Relaxed structures from a DFT study of gaseous ZrMe(OMe); name: methoxo(methyl)zirconium

They can include metastable forms and fragments. An ion may have rearranged or come apart. Learned potentials proposed many of the starting structures.

The neutral form of ZrMe(OMe) (2 C, 6 H, 1 O and 1 Zr atoms, triplet), relaxed in ωB97X-D3(BJ):
10
pbc="F F F"
Zr 0.039 -1.412 0.208
C 1.558 -1.219 -1.423
H 1.743 -0.204 -1.789
H 2.524 -1.623 -1.081
H 1.25 -1.825 -2.29
C -1.44 1.305 1.284
O -0.953 0.022 1.001
H -1.888 1.752 0.39
H -2.203 1.25 2.066
H -0.63 1.955 1.632

The cation of ZrMe(OMe) (2 C, 6 H, 1 O and 1 Zr atoms, charge +1, doublet), relaxed in ωB97X-D3(BJ):
10
pbc="F F F"
Zr 0.088 -1.539 0.732
C 1.321 -1.336 -1.016
H 2.055 -0.534 -0.887
H 1.86 -2.274 -1.209
H 0.711 -1.1 -1.895
C -1.236 1.429 0.854
O -0.699 0.104 0.871
H -1.551 1.663 -0.162
H -2.088 1.467 1.533
H -0.46 2.121 1.179

The anion of ZrMe(OMe) (2 C, 6 H, 1 O and 1 Zr atoms, charge -1, doublet), relaxed in ωB97X-D3(BJ):
10
pbc="F F F"
Zr 0.148 -1.169 0.156
C 1.66 -1.312 -1.532
H 1.96 -0.439 -2.122
H 2.571 -1.748 -1.079
H 1.255 -2.071 -2.227
C -1.532 1.382 1.367
O -0.979 0.148 1.079
H -2.046 1.807 0.492
H -2.271 1.298 2.179
H -0.765 2.103 1.687
